Relaxed surfaces of Ge (Fd-3m)

Miller indices refer to the conventional cell with roughly a = 5.7 Å. A slab's termination, or an adsorbate's site, needn't be the most stable one. Unless it was free, the lattice is the bulk crystal's, which may come from another functional.

A (311) slab (Ge18), relaxed in r2SCAN+rVV10:
18
Lattice="3.9975 0 0 -1.9988 6.6291 0 0 0 28.8148" pbc="T T F"
Ge 1.999 1.32 7.347
Ge 0 0 8.117
Ge 1.999 3.974 8.538
Ge 0 3.641 9.929
Ge 0 1.197 10.336
Ge 1.999 0.602 11.629
Ge 0 4.826 12.06
Ge 1.999 4.222 13.341
Ge 1.999 1.811 13.765
Ge 0 1.202 15.049
Ge 1.999 5.42 15.474
Ge 0 4.816 16.755
Ge 0 2.412 17.185
Ge 1.999 1.817 18.478
Ge 0 6.001 18.886
Ge 1.999 5.668 20.277
Ge 1.999 3.013 20.698
Ge 0 1.693 21.467
